Relaxed point defects in Ga4As3N (P-43m)

Each is one defect in a periodic cell, named by the atoms that it adds and removes. Nearby atoms may have rearranged, and its site needn't be the most stable one. Unless it was free, the lattice is the bulk crystal's, which may come from another functional.

One N vacancy (As18Ga24N5), relaxed in r2SCAN:
47
Lattice="-5.3738 -5.3738 5.3738 -5.3738 5.3738 5.3738 -16.1215 0 0" pbc="T T T"
N -10.739 0.004 0.057
Ga -6.57 -1.163 1.162
Ga -11.952 -1.144 1.23
Ga -1.745 -1.743 1.746
As -13.542 0.093 2.57
As -10.757 -2.659 2.688
As -5.392 -2.628 2.666
As -8.06 0.012 2.679
As -18.843 0.116 2.733
As -16.056 -2.772 2.783
Ga -12.009 1.222 4.118
Ga -11.954 -4.141 4.163
Ga -20.294 -1.166 4.176
Ga -9.593 -1.151 4.168
Ga -14.881 -1.133 4.173
Ga -6.548 1.148 4.197
Ga -17.177 1.171 4.213
Ga -14.925 4.211 4.212
Ga -17.299 -4.196 4.3
Ga -6.412 -4.057 4.342
As -8.088 -2.618 5.349
N -10.828 0.006 5.345
As -8.157 2.593 5.314
As -13.435 -2.65 5.374
As -18.781 -2.618 5.399
N -16.041 0.006 5.403
N -5.374 -0.011 5.374
As -18.712 2.593 5.434
As -13.435 2.707 5.374
Ga -9.57 -4.196 6.447
Ga -20.457 -4.057 6.405
Ga -9.692 1.171 6.535
Ga -14.915 -4.141 6.584
Ga -17.276 -1.151 6.58
Ga -6.576 -1.166 6.572
Ga -11.989 -1.133 6.574
Ga -20.321 1.148 6.55
Ga -14.861 1.222 6.63
As -10.813 -2.772 7.964
As -8.026 0.116 8.014
As -16.113 -2.659 8.06
As -21.477 -2.628 8.081
As -18.809 0.012 8.068
As -13.327 0.093 8.178
Ga -9.002 -1.743 9.002
Ga -14.917 -1.144 9.518
N -16.13 0.004 10.691
